Relaxed structures: Nb(110) on TiAl-ended Ti3AlC(111) (antiperovskite structure)

The metal film is strained to fit the substrate, and the learned potential PET-MAD placed it. DFT then relaxed the substrate's upper half and the film's two nearest planes, with the rest of the film rigid.

The substrate's slab alone (12 Al, 12 C and 36 Ti atoms), relaxed in r2SCAN+rVV10:
60
Lattice="5.8837 0 0 -2.9418 15.2862 0 0 0 28.7819" pbc="T T F"
C 2.941 1.7 5.5
C -0.001 6.795 5.5
C 2.941 11.891 5.5
Ti 1.477 0.854 6.453
Ti 4.404 0.854 6.455
Ti 2.941 3.39 6.454
Ti 1.462 5.949 6.455
Ti 4.419 5.95 6.453
Ti -0.001 8.485 6.454
Ti -1.479 11.044 6.455
Ti 1.477 11.045 6.453
Ti 2.941 13.581 6.454
Al 0 3.397 6.577
Al 2.941 8.492 6.577
Al 0 13.588 6.577
C 0 0 7.68
C 2.942 5.096 7.68
C 0 10.191 7.68
Ti 0 1.698 8.925
Al 2.942 1.698 8.925
Ti 1.471 4.246 8.925
Ti 4.413 4.246 8.925
Al 0 6.794 8.925
Ti 2.942 6.794 8.925
Ti -1.471 9.342 8.925
Ti 1.471 9.342 8.925
Ti 0 11.889 8.925
Al 2.942 11.889 8.925
Ti -1.471 14.437 8.925
Ti 1.471 14.437 8.925
C 0 3.397 10.126
C 2.942 8.492 10.126
C 0 13.588 10.126
Al 0 0.001 11.342
Ti 2.942 0.003 11.327
Ti 1.474 2.547 11.326
Ti 4.411 2.546 11.327
Ti 0.001 5.098 11.327
Al 2.942 5.096 11.342
Ti -1.468 7.642 11.326
Ti 1.469 7.642 11.327
Al 0 10.192 11.342
Ti 2.942 10.193 11.327
Ti -1.473 12.737 11.327
Ti 1.474 12.737 11.326
C 2.941 1.698 12.548
C -0.001 6.794 12.548
C 2.941 11.889 12.548
Ti 1.454 0.841 13.668
Ti 4.427 0.841 13.668
Ti 2.941 3.416 13.667
Ti 1.485 5.937 13.668
Ti 4.396 5.937 13.668
Ti -0.001 8.511 13.667
Ti -1.457 11.032 13.668
Ti 1.454 11.032 13.668
Ti 2.941 13.606 13.667
Al -0.001 3.397 13.819
Al 2.941 8.493 13.819
Al -0.001 13.588 13.819

The strained film alone (48 Nb atoms), relaxed in r2SCAN+rVV10:
48
Lattice="5.8837 0 0 -2.9418 15.2862 0 0 0 28.7819" pbc="T T F"
Nb 1.136 1.025 16.124
Nb 4.078 1.025 16.124
Nb 0.155 3.573 16.124
Nb 3.097 3.573 16.124
Nb -0.825 6.12 16.124
Nb 2.117 6.12 16.124
Nb 1.136 8.668 16.124
Nb 4.078 8.668 16.124
Nb 0.155 11.216 16.124
Nb 3.097 11.216 16.124
Nb -0.825 13.763 16.124
Nb 2.117 13.763 16.124
Nb 2.118 2.299 18.403
Nb 5.06 2.299 18.403
Nb 1.137 4.847 18.403
Nb 4.079 4.847 18.403
Nb 0.157 7.395 18.403
Nb 3.099 7.395 18.403
Nb -0.824 9.942 18.403
Nb 2.118 9.942 18.403
Nb -1.804 12.49 18.403
Nb 1.138 12.49 18.403
Nb -2.785 15.038 18.403
Nb 0.157 15.038 18.403
Nb 1.139 1.026 20.767
Nb 4.081 1.026 20.767
Nb 0.159 3.574 20.767
Nb 3.101 3.574 20.767
Nb -0.822 6.121 20.767
Nb 2.12 6.121 20.767
Nb 1.139 8.669 20.767
Nb 4.081 8.669 20.767
Nb 0.159 11.217 20.767
Nb 3.101 11.217 20.767
Nb -0.822 13.765 20.767
Nb 2.12 13.765 20.767
Nb 2.12 2.3 23.098
Nb 5.062 2.3 23.098
Nb 1.139 4.848 23.098
Nb 4.081 4.848 23.098
Nb 0.159 7.395 23.098
Nb 3.101 7.395 23.098
Nb -0.822 9.943 23.098
Nb 2.12 9.943 23.098
Nb -1.802 12.491 23.098
Nb 1.139 12.491 23.098
Nb -2.783 15.039 23.098
Nb 0.159 15.039 23.098
